Relaxed structures from a DFT study of the intrinsic stacking fault on (111) in a random diamond-cubic Si0.833Sn0.167 alloy

They can include metastable forms and reference structures, such as a clean host or a free molecule. Learned potentials proposed many of the starting structures, and made any amorphous part.

The alloy (Si120Sn24), relaxed in r2SCAN:
144
Lattice="11.9296 -6.8876 0 0 13.7751 0 0 -2.2959 19.5178" pbc="T T T"
Sn 11.908 -2.317 0.284
Si 2.001 8.096 0.347
Si 3.96 11.425 0.311
Si 0.035 11.536 0.337
Si 10.043 -5.662 0.447
Si 1.975 1.115 0.399
Si 9.989 1.147 0.366
Si 3.889 4.691 0.435
Si 5.8 8.12 0.433
Si 7.932 -2.402 0.461
Sn 5.981 0.971 0.513
Si 8.076 4.568 0.522
Si 9.832 1.108 2.728
Si 11.902 4.793 2.708
Si 2.124 8.12 2.715
Si 9.892 -5.74 2.818
Si 1.989 1.157 2.806
Si 4.155 4.499 2.791
Si 5.95 8.013 2.803
Sn 3.989 -2.277 2.889
Si 7.891 -2.348 2.878
Si 7.967 4.593 2.857
Sn 11.785 -2.388 3.009
Si 6 1.125 3.038
Si 7.968 2.316 3.534
Si 9.905 5.773 3.481
Si 7.897 -4.636 3.614
Si 4.001 2.25 3.605
Sn 11.915 2.375 3.608
Si 6.02 5.75 3.596
Si 11.902 -4.829 3.697
Si 9.718 -1.072 3.678
Si 1.865 -1.046 3.673
Sn 2.158 5.782 3.715
Si 4.035 9.07 3.721
Si 6.082 -1.109 3.803
Si 7.749 -4.69 5.99
Si 9.898 -1.03 6.031
Si 0.037 2.117 6.03
Si 4.068 2.224 5.963
Si 5.876 5.792 6.001
Si 2.014 -1.147 6.063
Sn 7.991 2.248 6.099
Sn 9.959 5.784 6.068
Si 3.96 9.164 6.11
Si 5.988 -1.231 6.175
Si 2.014 5.932 6.24
Si 0.059 9.245 6.181
Si 5.866 3.548 6.71
Sn 9.879 -3.509 6.82
Si 4.001 -0.026 6.814
Si 11.898 0.085 6.763
Si 5.914 -3.498 6.882
Sn 2.035 3.452 6.901
Si 7.783 6.908 6.93
Si 2.037 10.351 6.865
Si 7.939 -0.162 7.016
Si 0.159 0.013 6.992
Si 10.062 3.409 7.006
Si 3.998 6.95 6.964
Si 3.829 -0.098 9.197
Si 2.041 10.378 9.243
Si 5.973 -3.49 9.285
Si 0.012 0.025 9.349
Si 9.957 3.531 9.335
Sn 5.961 3.62 9.269
Si 4.032 6.934 9.342
Si 7.941 6.932 9.341
Sn 0.018 7.024 9.32
Si 9.799 -3.617 9.39
Si 8.072 -0.146 9.37
Si 2.137 3.306 9.452
Si 4.001 -2.314 9.931
Si 0.047 11.5 9.973
Sn 5.917 1.017 10.142
Si 9.815 1.302 10.142
Si 2.182 8.178 10.096
Si 9.926 -5.823 10.16
Sn 11.911 -2.475 10.219
Si 7.946 -2.408 10.18
Si 1.996 1.067 10.209
Si 8.085 4.731 10.18
Si 5.988 8.03 10.171
Si 3.862 4.722 10.261
Sn 4.077 -2.254 12.527
Si 9.859 1.312 12.487
Sn 11.895 4.618 12.549
Si 2.199 8.043 12.47
Si 9.944 -5.792 12.591
Si 8.021 -2.493 12.585
Si 1.961 1.207 12.629
Si 7.909 4.63 12.588
Si 3.92 4.661 12.649
Si 6.014 7.957 12.58
Si 5.799 1.291 12.693
Si 0.004 4.411 12.763
Sn 0.021 6.929 13.259
Si 2.024 10.199 13.301
Si 6.114 -3.607 13.399
Si 9.973 -3.571 13.44
Sn 7.896 -0.029 13.428
Si 3.903 0.167 13.448
Si 5.901 3.563 13.364
Si 4.042 6.898 13.445
Si 7.973 6.872 13.384
Si 0.008 0.141 13.49
Si 2.022 3.439 13.495
Si 9.777 3.449 13.463
Si 6.022 -3.637 15.769
Si 10.082 -3.601 15.832
Si 3.984 0.206 15.796
Si 5.935 3.551 15.763
Si 7.948 6.883 15.782
Sn 1.835 10.268 15.839
Si 11.918 -6.842 15.904
Si 2.04 3.416 15.916
Si 9.83 3.509 15.874
Si 4.018 6.846 15.881
Sn 11.863 -0.007 16.001
Si 7.93 0.158 15.99
Si 5.945 1.31 16.494
Si 7.882 4.644 16.524
Si 9.891 -5.811 16.651
Sn 8.031 -2.335 16.695
Sn 4.086 -2.201 16.661
Si 2.013 1.155 16.695
Si 0.04 4.424 16.708
Si 3.986 4.585 16.677
Si 11.732 4.695 16.702
Si 5.997 7.949 16.668
Si 9.803 1.317 16.827
Si 2.116 7.927 16.808
Si 9.805 -5.822 19.028
Sn 5.972 1.246 19.043
Si 2.116 1.062 19.069
Si 3.917 4.638 19.086
Sn 7.938 4.646 19.104
Si 11.912 4.636 19.088
Si 0.038 4.713 19.066
Si 2.004 8.04 19.138
Si 5.938 8.047 19.079
Si 8.12 -2.464 19.233
Si 3.853 -2.412 19.192
Si 9.967 1.174 19.19

The alloy (Si120Sn24), relaxed in r2SCAN:
144
Lattice="11.9296 -6.8876 0 0 13.7751 0 1.9883 1.1479 19.5146" pbc="T T T"
Sn 11.919 -2.336 0.278
Si 2.005 8.102 0.344
Si 3.958 11.431 0.313
Si 0.036 11.533 0.343
Si 7.938 -2.402 0.45
Si 1.981 1.122 0.412
Si 9.989 1.15 0.356
Si 3.885 4.688 0.442
Si 5.799 8.115 0.434
Si 10.038 -5.658 0.454
Sn 5.986 0.967 0.517
Si 8.075 4.562 0.521
Si 9.83 1.112 2.719
Si 11.9 4.788 2.716
Si 2.124 8.128 2.713
Si 1.989 1.159 2.817
Si 4.152 4.498 2.795
Si 5.949 8.01 2.805
Si 9.889 8.033 2.825
Si 7.894 -2.348 2.866
Si 7.967 4.592 2.858
Sn 3.989 11.501 2.892
Sn 11.791 -2.391 3.001
Si 6.001 1.127 3.042
Si 7.97 2.319 3.536
Si 9.904 5.767 3.497
Si 4 2.252 3.61
Sn 11.911 2.376 3.614
Si 6.018 5.749 3.601
Si 7.899 9.143 3.607
Si 11.899 -4.824 3.697
Si 9.721 -1.072 3.657
Sn 2.159 5.79 3.71
Si 4.036 9.072 3.721
Si 1.866 12.728 3.684
Si 6.088 -1.107 3.799
Si 11.959 -4.758 6.024
Si 9.898 -1.031 6.009
Si 4.06 2.229 5.965
Si 5.871 5.794 6.011
Si 7.757 9.092 5.978
Sn 7.989 2.251 6.099
Sn 9.952 5.761 6.096
Si 3.959 9.163 6.109
Si 2.016 12.625 6.079
Si 5.994 -1.228 6.17
Si 11.98 2.357 6.188
Si 2.015 5.939 6.235
Si 11.892 0.081 6.741
Si 5.859 3.544 6.709
Sn 9.876 -3.497 6.833
Si 4.007 -0.02 6.815
Sn 2.025 3.462 6.9
Si 7.777 6.921 6.928
Si 2.034 10.334 6.879
Si 5.92 10.275 6.86
Si 7.949 -0.16 7.005
Si 12.082 6.913 6.972
Si 3.993 6.955 6.98
Si 10.054 3.378 7.062
Si 3.841 -0.09 9.197
Sn 11.933 0.114 9.29
Sn 5.947 3.601 9.265
Si 11.928 6.931 9.317
Si 7.925 6.953 9.333
Si 2.033 10.345 9.264
Si 5.975 10.284 9.251
Si 9.791 -3.596 9.411
Si 8.09 -0.156 9.356
Si 9.951 3.487 9.408
Si 4.016 6.935 9.368
Si 2.115 3.324 9.453
Si 11.978 4.631 9.913
Si 4.009 11.449 9.872
Si 8.06 4.747 10.143
Si 2.136 8.128 10.141
Si 7.919 -2.394 10.18
Sn 5.952 1 10.163
Si 1.986 1.08 10.176
Si 9.835 1.22 10.244
Si 9.914 7.97 10.156
Si 5.97 8.054 10.184
Sn 11.9 -2.457 10.266
Si 3.859 4.714 10.266
Sn 11.9 4.787 12.446
Sn 4.215 11.566 12.43
Si 7.784 4.717 12.513
Si 2.022 7.788 12.511
Si 7.982 -2.353 12.59
Si 9.916 0.935 12.615
Si 1.991 1.256 12.58
Si 5.966 8.039 12.602
Si 9.919 8.081 12.587
Si 6.001 1.206 12.735
Si 3.935 4.614 12.652
Si 11.932 -2.377 12.818
Si 3.962 0.18 13.315
Si 5.92 3.517 13.337
Sn 2.049 10.184 13.342
Si 9.919 -3.444 13.418
Si 7.92 -0.109 13.405
Si 11.965 -0.105 13.408
Sn 9.774 3.38 13.436
Si 4.017 6.854 13.45
Si 7.934 6.938 13.366
Si 2.013 3.467 13.489
Si 11.943 7.129 13.468
Si 6.147 10.243 13.485
Si 5.994 3.652 15.715
Si 9.918 -3.454 15.805
Si 7.991 -0.194 15.777
Si 12.096 -0.123 15.811
Sn 3.805 -0.036 15.85
Si 7.929 6.975 15.762
Si 2.003 3.46 15.905
Si 4.018 6.875 15.886
Si 11.853 7.004 15.876
Si 6.027 10.265 15.9
Si 9.903 3.612 15.986
Sn 1.92 10.296 16.052
Si 7.925 4.747 16.501
Si 9.872 8.081 16.527
Si 11.894 -2.36 16.613
Si 4.024 4.599 16.649
Si 7.981 -2.381 16.69
Sn 10.02 1.111 16.674
Sn 6.069 1.262 16.663
Si 2.038 7.857 16.748
Si 5.977 8.01 16.677
Si 1.801 1.262 16.768
Si 11.791 4.782 16.791
Si 4.111 11.377 16.778
Si 11.8 -2.377 19.003
Si 4.12 4.502 19.039
Sn 7.952 4.686 19.047
Si 7.925 -2.282 19.09
Si 1.975 1.196 19.13
Si 2.034 8.143 19.093
Si 5.905 8.073 19.086
Sn 9.927 8.083 19.106
Si 3.997 11.492 19.117
Si 5.842 1.04 19.195
Si 10.11 0.98 19.216
Si 11.955 4.625 19.165

The alloy (Si120Sn24), relaxed in r2SCAN:
144
Lattice="11.9296 -6.8876 0 0 13.7751 0 -1.9883 1.1479 19.5191" pbc="T T T"
Sn -0.004 4.556 0.283
Si 2.007 8.102 0.334
Si 3.958 11.416 0.303
Si 0.037 11.532 0.345
Si 7.939 -2.394 0.442
Si 1.969 1.121 0.413
Si 9.989 1.15 0.358
Si 3.889 4.672 0.435
Si 5.81 8.107 0.422
Si 10.042 -5.669 0.459
Sn 5.99 0.966 0.52
Si 8.076 4.563 0.534
Si 9.829 1.112 2.717
Si 2.127 8.129 2.703
Si -0.027 11.679 2.715
Si 1.983 1.162 2.818
Si 4.152 4.489 2.791
Si 5.954 8.006 2.795
Si 9.888 8.029 2.83
Sn 3.988 -2.279 2.881
Si 7.894 -2.34 2.856
Si 7.965 4.593 2.871
Si 6.003 1.128 3.046
Sn -0.134 4.495 3.007
Si 7.97 2.319 3.543
Si 9.905 5.766 3.503
Si 3.997 2.248 3.617
Si 6.009 5.747 3.608
Si 7.895 9.152 3.599
Sn -0.019 9.262 3.6
Si 9.724 -1.069 3.654
Si 1.866 -1.044 3.679
Si -0.035 2.059 3.707
Sn 2.163 5.791 3.705
Si 4.041 9.069 3.708
Si 6.083 -1.109 3.791
Si 9.901 -1.023 6.006
Si 0.022 2.12 6.035
Si 4.056 2.224 5.976
Si 5.855 5.795 6.023
Si 7.746 9.11 5.97
Si 2.014 -1.146 6.073
Sn 7.99 2.257 6.107
Sn 9.955 5.766 6.098
Si 3.963 9.168 6.093
Si 5.989 -1.23 6.162
Si 2.017 5.939 6.231
Si 0.055 9.244 6.169
Si 5.854 3.539 6.727
Si -0.028 6.973 6.74
Sn 9.874 -3.489 6.819
Si 4.008 -0.031 6.819
Si 2.04 10.336 6.843
Sn 2.014 3.46 6.903
Si 7.773 6.935 6.894
Si 5.91 10.285 6.88
Si 7.944 -0.161 6.993
Si 0.155 0.017 7.001
Si 3.979 6.975 6.99
Si 10.069 3.381 7.052
Si 3.847 -0.107 9.203
Si 2.036 10.351 9.214
Si 8.085 -0.162 9.339
Sn 5.947 3.595 9.29
Sn 0.023 7.02 9.291
Si 7.925 6.979 9.279
Si 5.963 10.295 9.288
Si 9.79 -3.578 9.39
Si 0.013 0.035 9.358
Si 9.974 3.486 9.395
Si 3.993 6.98 9.383
Si 2.099 3.329 9.456
Si 3.973 11.44 9.927
Si 0.086 11.489 9.938
Si 8.085 4.777 10.062
Si 9.902 7.99 10.125
Si 7.927 -2.389 10.191
Sn 5.951 0.975 10.179
Si 2.023 1.08 10.189
Si 9.828 1.21 10.207
Si 3.842 4.746 10.217
Si 5.982 8.052 10.181
Si 2.116 8.195 10.192
Sn -0.045 4.453 10.269
Si 7.917 4.817 12.412
Si 9.922 -5.676 12.543
Sn 4.026 11.442 12.523
Sn 0.166 11.538 12.494
Si 7.997 -2.382 12.609
Si 9.896 0.93 12.566
Si 2.038 1.247 12.596
Si 3.799 4.734 12.578
Si 1.968 8.025 12.607
Si 5.993 8.03 12.599
Si 5.993 0.992 12.758
Si -0.044 4.577 12.824
Si 0.011 0.198 13.257
Sn 9.81 3.382 13.294
Si 6.111 -3.527 13.425
Si 7.978 -0.16 13.449
Si 1.961 3.506 13.398
Sn 5.932 3.512 13.369
Si 3.954 6.96 13.381
Si 7.987 6.952 13.407
Si 9.932 -3.461 13.475
Si 3.942 0.066 13.467
Si -0.002 6.862 13.454
Si 2.043 10.175 13.559
Si 3.997 -0.171 15.814
Si 8.122 -0.168 15.841
Si 2.035 3.626 15.76
Si 3.955 6.98 15.773
Si 7.886 6.956 15.842
Si 5.982 10.31 15.803
Sn -0.149 13.758 15.806
Si 9.923 -3.444 15.897
Si 5.958 3.631 15.949
Si 0.041 6.877 15.89
Si 2.036 10.251 15.944
Sn 9.854 3.408 16.023
Si 3.97 4.744 16.498
Si 5.918 8.065 16.513
Si 0.037 4.587 16.634
Si 7.92 -2.379 16.661
Si 9.989 0.969 16.742
Sn 6.052 1.123 16.656
Sn 2.084 1.257 16.722
Si 2 7.997 16.702
Si 9.752 8.127 16.742
Si 4.016 11.387 16.666
Si 7.82 4.774 16.823
Si 0.116 11.387 16.761
Si 7.828 -2.384 19.036
Si 0.136 4.497 19.03
Sn 3.989 4.682 19.047
Si 9.925 -5.701 19.115
Si -1.945 8.147 19.09
Si 1.93 8.061 19.099
Sn 5.961 8.074 19.097
Si 0.01 11.493 19.105
Si 3.957 11.488 19.075
Si 1.857 1.035 19.237
Si 6.136 0.989 19.204
Si 7.978 4.624 19.189

The alloy (Si120Sn24), relaxed in r2SCAN:
144
Lattice="11.9296 -6.8876 0 0 13.7751 0 1.9883 1.1479 19.5169" pbc="T T T"
Sn 11.92 -2.303 0.262
Si 3.937 11.405 0.302
Si 0.042 11.542 0.322
Si 9.992 1.149 0.367
Si 3.897 4.682 0.433
Si 2.032 8.116 0.37
Si 5.809 8.106 0.445
Si 10.054 -5.643 0.453
Si 7.93 -2.411 0.47
Sn 5.95 0.958 0.507
Si 1.983 1.138 0.454
Si 8.091 4.568 0.523
Si 9.829 1.108 2.728
Si 11.904 4.792 2.699
Si 2.138 8.142 2.731
Si 1.991 1.17 2.849
Si 4.158 4.494 2.792
Si 5.955 8.004 2.819
Si 9.894 8.037 2.827
Si 7.893 -2.356 2.879
Si 7.974 4.59 2.857
Sn 3.975 11.487 2.881
Sn 11.79 -2.376 2.989
Si 5.984 1.124 3.035
Si 7.959 2.313 3.527
Si 9.91 5.767 3.491
Si 4.001 2.257 3.637
Sn 11.91 2.38 3.612
Si 6.022 5.739 3.607
Si 7.9 9.14 3.622
Si 11.896 -4.809 3.704
Si 9.719 -1.073 3.671
Sn 2.165 5.791 3.7
Si 4.046 9.071 3.74
Si 1.86 12.725 3.683
Si 6.073 -1.115 3.782
Si 11.954 -4.747 6.031
Si 9.901 -1.029 6.025
Si 4.066 2.227 5.994
Si 5.878 5.781 6.017
Si 7.753 9.097 5.994
Sn 7.983 2.25 6.093
Sn 9.954 5.764 6.088
Si 3.961 9.162 6.123
Si 2.005 12.619 6.075
Si 5.978 -1.236 6.152
Si 11.979 2.357 6.186
Si 2.023 5.936 6.225
Si 11.908 0.083 6.747
Si 3.997 -0.037 6.811
Si 5.868 3.538 6.753
Sn 9.875 -3.492 6.851
Sn 2.026 3.465 6.909
Si 7.782 6.921 6.922
Si 2.031 10.332 6.884
Si 5.912 10.281 6.879
Si 7.928 -0.163 6.985
Si 4.004 6.947 6.971
Si 12.079 6.919 6.972
Si 10.052 3.382 7.053
Si 3.822 -0.116 9.189
Si 8.054 -0.157 9.331
Sn 11.966 0.127 9.298
Sn 5.968 3.587 9.321
Si 11.927 6.934 9.319
Si 7.938 6.963 9.321
Si 2.033 10.34 9.269
Si 5.963 10.29 9.277
Si 9.797 -3.578 9.43
Si 9.951 3.488 9.401
Si 4.042 6.928 9.351
Si 2.121 3.327 9.461
Si 11.977 4.631 9.923
Si 3.984 11.439 9.933
Si 2.188 8.129 10.15
Si 7.912 -2.381 10.176
Sn 5.906 0.967 10.176
Si 1.991 1.075 10.161
Si 9.819 1.199 10.168
Si 8.085 4.771 10.153
Si 5.985 8.05 10.175
Si 9.913 7.983 10.161
Sn 11.914 -2.437 10.265
Si 3.871 4.714 10.264
Si 9.882 0.92 12.494
Si 1.97 1.242 12.543
Si 7.927 4.797 12.518
Sn 11.885 4.78 12.452
Si 2.211 7.869 12.52
Sn 4.008 11.443 12.516
Si 7.946 -2.343 12.567
Si 3.976 4.606 12.629
Si 5.994 8.036 12.572
Si 9.908 8.118 12.576
Si 5.798 1.06 12.735
Si 11.962 -2.327 12.804
Sn 11.994 2.153 13.217
Si 11.921 -4.605 13.412
Si 9.914 -1.285 13.376
Si 3.896 2.337 13.384
Sn 7.928 2.346 13.356
Si 5.933 5.79 13.354
Si 9.804 5.913 13.417
Si 7.923 9.195 13.383
Si 2.023 12.834 13.353
Si 6.089 -1.169 13.479
Si 2.032 5.69 13.488
Si 4.038 9.029 13.457
Si 11.896 -4.585 15.814
Si 6.039 -1.328 15.847
Si 9.881 -1.347 15.762
Si 3.799 2.45 15.77
Si 5.946 5.785 15.768
Si 9.9 5.827 15.798
Si 7.939 9.142 15.803
Sn 12.078 2.368 15.938
Si 7.912 2.467 15.907
Si 2.006 5.752 15.918
Si 4.089 9.102 15.86
Sn 2.04 12.734 15.912
Si 7.931 4.723 16.496
Si 9.921 8.074 16.519
Si 11.888 -2.326 16.598
Sn 5.838 1.147 16.648
Si 4.016 4.637 16.628
Si 7.977 -2.422 16.671
Sn 9.844 1.016 16.736
Si 1.943 1.391 16.741
Si 2.204 7.994 16.747
Si 6.025 7.999 16.656
Si 4.106 11.347 16.677
Si 11.799 4.763 16.786
Si 11.795 -2.364 19.006
Si 4.118 4.507 19.04
Si 7.92 -2.298 19.091
Si 2.004 1.231 19.128
Sn 7.978 4.684 19.05
Si 5.916 8.071 19.086
Sn 9.946 8.091 19.109
Si 2.072 8.196 19.105
Si 3.982 11.474 19.064
Si 5.791 1.014 19.206
Si 11.959 4.617 19.171
Si 10.093 0.972 19.268

The alloy (Si120Sn24), relaxed in r2SCAN:
144
Lattice="11.9296 -6.8876 0 0 13.7751 0 -1.9883 1.1479 19.5177" pbc="T T T"
Sn -0.01 4.577 0.284
Si 2.004 8.12 0.332
Si 3.935 11.417 0.27
Si 1.966 1.134 0.441
Si 9.963 1.154 0.393
Si 3.912 4.65 0.425
Si 0.014 11.551 0.375
Si 10.062 -5.668 0.453
Si 7.935 -2.4 0.453
Sn 5.972 0.967 0.527
Si 8.1 4.546 0.493
Si 5.831 8.094 0.464
Si 9.814 1.113 2.745
Si 2.128 8.139 2.704
Si -0.044 11.687 2.736
Si 1.979 1.169 2.842
Si 4.166 4.474 2.785
Si 7.977 4.581 2.838
Si 5.967 8 2.828
Si 9.899 8.027 2.829
Sn 3.974 -2.283 2.858
Si 7.895 -2.345 2.868
Sn -0.136 4.507 3.008
Si 5.992 1.125 3.052
Si 7.958 2.319 3.548
Si 9.895 5.767 3.512
Si 3.997 2.247 3.639
Si 6.028 5.729 3.596
Si 7.91 9.146 3.615
Sn -0.021 9.264 3.608
Si 9.72 -1.073 3.672
Si 1.862 -1.048 3.682
Si -0.035 2.072 3.716
Sn 2.176 5.79 3.687
Si 4.043 9.073 3.718
Si 6.072 -1.117 3.782
Si 9.902 -1.031 6.022
Si 0.024 2.135 6.044
Si 4.062 2.226 5.998
Si 5.88 5.777 6.008
Si 7.759 9.1 5.987
Si 2.009 -1.152 6.075
Sn 7.982 2.253 6.107
Sn 9.947 5.763 6.105
Si 3.961 9.167 6.109
Si 5.977 -1.236 6.153
Si 2.027 5.934 6.216
Si 0.051 9.242 6.179
Si -0.021 6.969 6.736
Si 3.997 -0.033 6.822
Si 5.864 3.539 6.754
Sn 9.873 -3.492 6.855
Sn 2.022 3.465 6.92
Si 7.774 6.924 6.922
Si 2.028 10.337 6.875
Si 5.917 10.28 6.876
Si 7.93 -0.166 6.98
Si 0.148 0.025 6.982
Si 4.006 6.951 6.959
Si 10.056 3.378 7.053
Si 3.823 -0.105 9.203
Si 8.062 -0.161 9.323
Si -0.003 0.04 9.33
Sn 5.97 3.59 9.319
Si 4.043 6.938 9.341
Sn 0.032 7.019 9.285
Si 7.929 6.963 9.319
Si 5.973 10.293 9.279
Si 2.025 10.352 9.259
Si 9.79 -3.583 9.433
Si 9.954 3.482 9.396
Si 2.109 3.334 9.478
Si 3.988 11.439 9.91
Si 0.036 11.515 9.947
Si 8.095 4.768 10.145
Si 2.182 8.143 10.122
Si 7.923 -2.372 10.195
Sn 5.927 0.97 10.171
Si 1.985 1.08 10.186
Si 9.817 1.198 10.166
Si 9.909 7.973 10.154
Si 5.984 8.055 10.182
Sn -0.036 4.463 10.268
Si 3.874 4.724 10.252
Si 9.881 0.935 12.494
Si 7.951 4.799 12.509
Si 2.198 7.885 12.482
Sn 4.01 11.435 12.481
Sn -0.077 11.665 12.486
Si 9.898 -5.662 12.562
Si 7.966 -2.316 12.599
Si 1.961 1.246 12.579
Si 3.991 4.611 12.609
Si 5.998 8.042 12.584
Si 5.838 1.069 12.728
Si -0.001 4.588 12.806
Sn 0.059 9.033 13.246
Si 2.023 -0.967 13.319
Si 3.932 2.334 13.344
Si 5.97 5.777 13.334
Si 7.943 -4.567 13.372
Si -0.053 2.308 13.399
Sn 7.958 2.37 13.404
Si 2.022 5.703 13.414
Si 4.018 9.029 13.441
Si 6.074 -1.167 13.46
Si 9.913 -1.226 13.472
Si 9.779 5.934 13.48
Si 3.991 2.49 15.708
Si 6.033 5.756 15.74
Si 6.01 -1.341 15.818
Si -0.202 2.405 15.779
Si 1.998 5.764 15.811
Si 4.046 9.062 15.845
Si 7.952 9.167 15.782
Si 9.872 -1.151 15.912
Si 9.863 5.846 15.891
Sn 2.035 12.532 15.852
Si 8.086 2.421 15.972
Sn 0.021 9.122 15.984
Si 4.028 4.704 16.43
Si 6.032 7.993 16.497
Si 7.947 -2.394 16.643
Si -0.01 4.638 16.613
Si 9.877 -5.671 16.674
Sn 5.974 1.12 16.651
Sn 1.934 1.365 16.708
Si 7.953 4.668 16.72
Si 4.13 11.281 16.704
Si -0.176 11.567 16.738
Si 9.83 1.081 16.773
Si 2.161 7.938 16.767
Si 7.828 -2.386 19.034
Si 0.128 4.503 19.029
Sn 4.018 4.66 18.999
Si 9.95 -5.691 19.093
Si 9.956 1.297 19.123
Si 8.004 4.602 19.143
Si 1.956 8.055 19.148
Sn 5.985 8.069 19.092
Si -0.051 11.522 19.104
Si 3.957 11.461 19.104
Si 1.836 1.05 19.235
Si 6.112 0.988 19.213

The alloy (Si120Sn24), relaxed in r2SCAN:
144
Lattice="11.9296 -6.8876 0 0 13.7751 0 0 -2.2959 19.521" pbc="T T T"
Sn 11.898 -2.258 0.257
Si 2.005 8.11 0.346
Si 3.953 11.403 0.319
Si 0.03 11.519 0.335
Si 1.98 1.132 0.414
Si 9.987 1.127 0.402
Si 3.905 4.699 0.448
Si 5.801 8.117 0.445
Si 10.04 -5.641 0.479
Si 7.926 -2.394 0.452
Sn 5.969 0.941 0.508
Si 8.08 4.545 0.492
Si 11.898 4.784 2.708
Si 2.122 8.13 2.715
Si 9.887 -5.734 2.842
Si 9.83 1.092 2.752
Si 1.993 1.165 2.82
Si 4.171 4.5 2.799
Si 7.974 4.584 2.835
Si 5.949 8.011 2.817
Sn 3.979 -2.292 2.892
Si 7.886 -2.345 2.872
Sn 11.784 -2.362 2.985
Si 5.994 1.116 3.035
Si 7.963 2.312 3.527
Si 9.904 5.767 3.486
Si 7.893 -4.625 3.623
Si 4.004 2.254 3.621
Sn 11.909 2.375 3.62
Si 6.033 5.746 3.602
Si 11.9 -4.803 3.687
Si 9.712 -1.08 3.69
Si 1.86 -1.049 3.676
Sn 2.167 5.788 3.698
Si 4.033 9.065 3.736
Si 6.072 -1.116 3.796
Si 7.751 -4.673 5.998
Si 9.899 -1.036 6.036
Si 0.029 2.142 6.02
Si 4.067 2.226 5.982
Si 5.884 5.789 6.01
Si 2.006 -1.154 6.07
Sn 7.983 2.246 6.09
Sn 9.955 5.766 6.082
Si 3.958 9.161 6.124
Si 5.977 -1.237 6.164
Si 2.024 5.936 6.22
Si 0.051 9.242 6.193
Si 11.907 0.076 6.745
Si 5.869 3.543 6.731
Si 3.994 -0.036 6.817
Si 5.911 -3.496 6.893
Sn 9.879 -3.499 6.857
Sn 2.027 3.466 6.901
Si 7.787 6.923 6.925
Si 2.031 10.334 6.885
Si 7.928 -0.168 6.99
Si 0.151 0.031 6.969
Si 10.049 3.384 7.041
Si 4.003 6.945 6.969
Si 3.819 -0.113 9.2
Si 5.968 -3.484 9.297
Si 8.057 -0.161 9.332
Si 0.004 0.045 9.321
Sn 5.973 3.6 9.292
Si 4.039 6.926 9.35
Sn 0.036 7.001 9.293
Si 7.946 6.959 9.326
Si 2.032 10.344 9.269
Si 9.799 -3.585 9.438
Si 9.947 3.492 9.383
Si 2.121 3.332 9.454
Si 3.983 -2.335 9.946
Si 0.038 11.514 9.92
Sn 5.914 0.989 10.142
Si 9.823 1.209 10.135
Si 2.178 8.132 10.138
Si 9.926 -5.798 10.17
Si 7.927 -2.377 10.205
Si 1.99 1.092 10.172
Si 8.086 4.766 10.159
Si 5.988 8.039 10.169
Sn 11.912 -2.447 10.282
Si 3.879 4.71 10.254
Si 9.906 0.944 12.449
Sn 4.01 -2.334 12.533
Si 7.933 4.788 12.532
Sn 11.858 4.768 12.451
Si 2.198 7.867 12.504
Si 9.925 -5.665 12.588
Si 7.977 -2.322 12.611
Si 1.966 1.269 12.562
Si 3.99 4.596 12.617
Si 6.003 8.011 12.559
Si 5.82 1.098 12.69
Si 0.032 4.56 12.823
Si 1.997 -0.933 13.296
Sn 0.063 9.038 13.264
Si 7.934 -4.601 13.354
Si 9.954 -1.212 13.404
Si 6.092 -1.118 13.432
Si 3.92 2.339 13.396
Sn 7.967 2.336 13.377
Si 5.938 5.767 13.372
Si 9.791 5.913 13.448
Si 4.042 8.996 13.423
Si 11.912 -4.595 13.482
Si 2.047 5.681 13.451
Si 7.936 -4.764 15.744
Si 10.062 -1.053 15.796
Sn 1.834 -0.99 15.826
Si 6.026 -1.005 15.778
Si 3.95 2.389 15.799
Si 5.953 5.693 15.798
Si 9.834 5.781 15.837
Si 4.066 8.947 15.81
Si 11.892 -4.537 15.917
Si 7.955 2.322 15.949
Si 2.053 5.713 15.859
Sn 11.925 2.288 16.007
Si 5.926 1.244 16.48
Si 9.895 -5.759 16.639
Sn 8.031 -2.356 16.65
Si 7.909 4.606 16.553
Si 0.036 4.676 16.614
Si 6.026 7.909 16.646
Sn 4.045 -2.388 16.657
Si 2.008 1.386 16.733
Si 4.007 4.603 16.655
Si 2.133 7.919 16.73
Si 9.803 1.083 16.799
Si 11.717 4.725 16.78
Si 9.802 -5.805 19.034
Sn 5.963 1.211 19.04
Si 0.039 4.783 19.02
Si 2.116 1.107 19.099
Si 3.919 4.642 19.086
Sn 7.948 4.648 19.135
Si 2.006 8.037 19.101
Si 5.938 8.039 19.076
Si 11.907 -9.123 19.153
Si 8.123 -2.459 19.212
Si 3.832 -2.441 19.206
Si 9.97 1.11 19.188
